Relaxed structures: Fm-3m NaF(100) on F-43m CdSe(110)

8 cells of NaF(100) on 3 of CdSe(110), with [001] along [1-10]; the film is strained by +0.8% and −4.9% in the plane and +1.0% along its normal. The learned potential PET-MAD placed the film on the substrate, for up to three pairs of terminations. DFT then relaxed up to 6 Å on each side of the interface, with the rest of the substrate held and the rest of the film rigid, and the same atoms of each slab alone.

The interface (33 Cd, 64 F, 64 Na and 33 Se atoms), relaxed in r2SCAN+rVV10:
194
Lattice="4.3211 0 0 0 18.3327 0 0 0 56" pbc="T T F"
Se 2.166 1.693 7.602
Se 2.166 7.804 7.602
Se 2.166 13.915 7.602
Cd 0.005 0.479 8.334
Cd 0.005 6.59 8.334
Cd 0.005 12.701 8.334
Cd 2.165 3.071 9.827
Cd 2.165 9.182 9.827
Cd 2.165 15.293 9.827
Se 0.004 4.598 9.997
Se 0.004 10.708 9.997
Se 0.004 16.819 9.997
Se 2.165 1.574 12.064
Se 2.165 7.685 12.064
Se 2.165 13.796 12.064
Cd 0.005 0.041 12.153
Cd 0.005 6.152 12.153
Cd 0.005 12.263 12.153
Cd 2.161 3.055 14.259
Se 0 4.583 14.259
Cd 2.161 9.166 14.259
Se 0 10.694 14.259
Cd 2.161 15.277 14.259
Se 0 16.805 14.259
Cd 0 0 16.419
Se 2.161 1.528 16.419
Cd 0 6.111 16.419
Se 2.161 7.639 16.419
Cd 0 12.222 16.419
Se 2.161 13.749 16.419
Cd 2.161 3.055 18.58
Se 0 4.583 18.58
Cd 2.161 9.166 18.58
Se 0 10.694 18.58
Cd 2.161 15.277 18.58
Se 0 16.805 18.58
Cd 0 0 20.741
Se 2.161 1.528 20.741
Cd 0 6.111 20.741
Se 2.161 7.639 20.741
Cd 0 12.222 20.741
Se 2.161 13.749 20.741
Cd 2.161 3.055 22.901
Se 0 4.583 22.901
Cd 2.161 9.166 22.901
Se 0 10.694 22.901
Cd 2.161 15.277 22.901
Se 0 16.805 22.901
Cd 0.008 0.022 25.037
Se 2.168 1.524 25.029
Cd 0.009 6.142 25.018
Se 2.166 13.706 25.013
Se 2.168 7.695 25.105
Cd 0.006 12.187 25.089
Se 0.011 4.465 27.085
Cd 2.177 15.293 27.109
Se 0.016 16.811 27.164
Cd 2.172 2.91 27.292
Cd 2.17 9.256 27.289
Se 0.01 10.79 27.351
Cd 0.004 6.476 28.682
Cd 0.024 0.103 29.222
Cd 0.026 12.686 29.206
Se 2.166 7.684 29.39
Se 2.186 14.09 29.412
Se 2.183 1.569 29.5
F 0.045 17.393 31.358
F 0.042 12.586 31.652
Na 0.048 15.001 31.872
Na 2.207 17.302 32.104
Na 2.213 3.481 32.186
Na 0.048 10.287 32.154
Na 2.204 12.696 32.172
Na 0.055 1.319 32.263
F 0.053 3.533 32.294
Na 0.054 5.8 32.325
F 2.214 5.762 32.313
F 0.048 8.068 32.345
Na 2.209 8.066 32.285
F 2.208 10.427 32.254
F 2.209 15.062 32.37
F 2.216 1.143 32.49
F 0.05 10.441 34.521
Na 2.21 10.378 34.528
F 2.21 12.692 34.469
F 0.05 14.975 34.503
F 2.211 17.251 34.506
F 0.053 1.167 34.601
Na 0.053 3.51 34.568
F 2.213 3.501 34.6
F 0.053 5.806 34.618
Na 2.213 5.789 34.583
Na 0.051 8.098 34.593
F 2.211 8.107 34.599
Na 0.049 12.697 34.564
Na 2.211 14.982 34.556
Na 0.051 17.249 34.638
Na 2.214 1.232 34.652
F 0.051 12.69 36.849
Na 0.053 1.231 36.901
F 2.213 1.2 36.91
F 0.053 3.502 36.889
Na 2.213 3.523 36.887
Na 0.052 5.805 36.889
F 2.213 5.808 36.898
F 0.052 8.113 36.891
Na 2.212 8.094 36.885
Na 0.051 10.385 36.862
F 2.212 10.407 36.858
Na 2.212 12.673 36.863
Na 0.052 14.964 36.873
F 2.212 14.967 36.859
F 0.052 17.245 36.882
Na 2.212 17.259 36.888
F 0.052 1.221 39.19
Na 2.212 1.221 39.19
Na 0.052 3.513 39.19
F 2.212 3.513 39.19
F 0.052 5.804 39.19
Na 2.212 5.804 39.19
Na 0.052 8.096 39.19
F 2.212 8.096 39.19
F 0.052 10.387 39.19
Na 2.212 10.387 39.19
Na 0.052 12.679 39.19
F 2.212 12.679 39.19
F 0.052 14.971 39.19
Na 2.212 14.971 39.19
Na 0.052 17.262 39.19
F 2.212 17.262 39.19
Na 0.052 1.221 41.486
F 2.212 1.221 41.486
F 0.052 3.513 41.486
Na 2.212 3.513 41.486
Na 0.052 5.804 41.486
F 2.212 5.804 41.486
F 0.052 8.096 41.486
Na 2.212 8.096 41.486
Na 0.052 10.387 41.486
F 2.212 10.387 41.486
F 0.052 12.679 41.486
Na 2.212 12.679 41.486
Na 0.052 14.971 41.486
F 2.212 14.971 41.486
F 0.052 17.262 41.486
Na 2.212 17.262 41.486
F 0.052 1.221 43.781
Na 2.212 1.221 43.781
Na 0.052 3.513 43.781
F 2.212 3.513 43.781
F 0.052 5.804 43.781
Na 2.212 5.804 43.781
Na 0.052 8.096 43.781
F 2.212 8.096 43.781
F 0.052 10.387 43.781
Na 2.212 10.387 43.781
Na 0.052 12.679 43.781
F 2.212 12.679 43.781
F 0.052 14.971 43.781
Na 2.212 14.971 43.781
Na 0.052 17.262 43.781
F 2.212 17.262 43.781
Na 0.057 1.226 46.093
F 2.219 1.224 46.085
F 0.059 3.516 46.085
Na 2.217 3.518 46.093
Na 0.057 5.809 46.093
F 2.219 5.807 46.085
F 0.059 8.099 46.085
Na 2.217 8.101 46.093
Na 0.057 10.392 46.093
F 2.219 10.39 46.085
F 0.059 12.682 46.085
Na 2.217 12.684 46.093
Na 0.057 14.976 46.093
F 2.219 14.973 46.085
F 0.059 17.265 46.085
Na 2.217 17.267 46.093
F 0.053 1.22 48.422
Na 2.212 1.22 48.382
Na 0.052 3.512 48.382
F 2.213 3.512 48.422
F 0.053 5.803 48.422
Na 2.212 5.804 48.382
Na 0.052 8.095 48.382
F 2.213 8.095 48.422
F 0.053 10.386 48.422
Na 2.212 10.387 48.382
Na 0.052 12.678 48.382
F 2.213 12.678 48.422
F 0.053 14.97 48.422
Na 2.212 14.97 48.382
Na 0.052 17.262 48.382
F 2.213 17.261 48.422

The strained slab of Fm-3m NaF(100) alone (64 F and 64 Na atoms), relaxed in r2SCAN+rVV10:
128
Lattice="4.3211 0 0 0 18.3327 0 0 0 30.24" pbc="T T F"
F 2.216 1.216 7.047
F 0.057 3.509 7.045
F 2.216 5.799 7.048
F 0.054 8.091 7.045
F 2.215 10.382 7.045
F 0.054 12.674 7.046
F 2.215 14.965 7.047
F 0.054 17.257 7.045
Na 0.055 1.216 7.063
Na 2.218 3.508 7.062
Na 0.056 5.803 7.061
Na 2.213 8.09 7.065
Na 0.055 10.382 7.059
Na 2.215 12.674 7.064
Na 0.054 14.964 7.062
Na 2.215 17.258 7.062
F 0.055 1.217 9.365
Na 2.215 1.218 9.363
Na 0.056 3.509 9.359
F 2.216 3.508 9.365
F 0.055 5.801 9.366
Na 2.215 5.799 9.362
Na 0.053 8.092 9.362
F 2.214 8.092 9.366
F 0.054 10.384 9.364
Na 2.215 10.383 9.361
Na 0.053 12.675 9.361
F 2.214 12.675 9.366
F 0.053 14.966 9.365
Na 2.213 14.967 9.361
Na 0.054 17.258 9.358
F 2.215 17.259 9.365
Na 0.055 1.217 11.674
F 2.216 1.217 11.674
F 0.057 3.509 11.673
Na 2.217 3.509 11.673
Na 0.056 5.802 11.673
F 2.216 5.801 11.673
F 0.054 8.093 11.673
Na 2.214 8.091 11.674
Na 0.055 10.385 11.673
F 2.215 10.384 11.672
F 0.054 12.676 11.673
Na 2.214 12.675 11.673
Na 0.055 14.967 11.675
F 2.215 14.967 11.673
F 0.055 17.259 11.673
Na 2.216 17.259 11.673
F 0.055 1.218 13.981
Na 2.215 1.218 13.981
Na 0.055 3.509 13.981
F 2.215 3.509 13.981
F 0.055 5.801 13.981
Na 2.215 5.801 13.981
Na 0.055 8.092 13.981
F 2.215 8.092 13.981
F 0.055 10.384 13.981
Na 2.215 10.384 13.981
Na 0.055 12.675 13.981
F 2.215 12.675 13.981
F 0.055 14.967 13.981
Na 2.215 14.967 13.981
Na 0.055 17.259 13.981
F 2.215 17.259 13.981
Na 0.055 1.218 16.276
F 2.215 1.218 16.276
F 0.055 3.509 16.276
Na 2.215 3.509 16.276
Na 0.055 5.801 16.276
F 2.215 5.801 16.276
F 0.055 8.092 16.276
Na 2.215 8.092 16.276
Na 0.055 10.384 16.276
F 2.215 10.384 16.276
F 0.055 12.675 16.276
Na 2.215 12.675 16.276
Na 0.055 14.967 16.276
F 2.215 14.967 16.276
F 0.055 17.259 16.276
Na 2.215 17.259 16.276
F 0.055 1.218 18.572
Na 2.215 1.218 18.572
Na 0.055 3.509 18.572
F 2.215 3.509 18.572
F 0.055 5.801 18.572
Na 2.215 5.801 18.572
Na 0.055 8.092 18.572
F 2.215 8.092 18.572
F 0.055 10.384 18.572
Na 2.215 10.384 18.572
Na 0.055 12.675 18.572
F 2.215 12.675 18.572
F 0.055 14.967 18.572
Na 2.215 14.967 18.572
Na 0.055 17.259 18.572
F 2.215 17.259 18.572
Na 0.06 1.222 20.883
F 2.222 1.22 20.875
F 0.062 3.512 20.875
Na 2.22 3.514 20.883
Na 0.06 5.806 20.883
F 2.222 5.804 20.875
F 0.062 8.095 20.875
Na 2.22 8.097 20.883
Na 0.06 10.389 20.883
F 2.222 10.387 20.875
F 0.062 12.678 20.875
Na 2.22 12.681 20.883
Na 0.06 14.972 20.883
F 2.222 14.97 20.875
F 0.062 17.262 20.875
Na 2.22 17.264 20.883
F 0.056 1.216 23.213
Na 2.215 1.217 23.172
Na 0.055 3.508 23.172
F 2.216 3.508 23.213
F 0.056 5.8 23.213
Na 2.215 5.8 23.172
Na 0.055 8.092 23.172
F 2.216 8.091 23.213
F 0.056 10.383 23.213
Na 2.215 10.383 23.172
Na 0.055 12.675 23.172
F 2.216 12.675 23.213
F 0.056 14.966 23.213
Na 2.215 14.966 23.172
Na 0.055 17.258 23.172
F 2.216 17.258 23.213
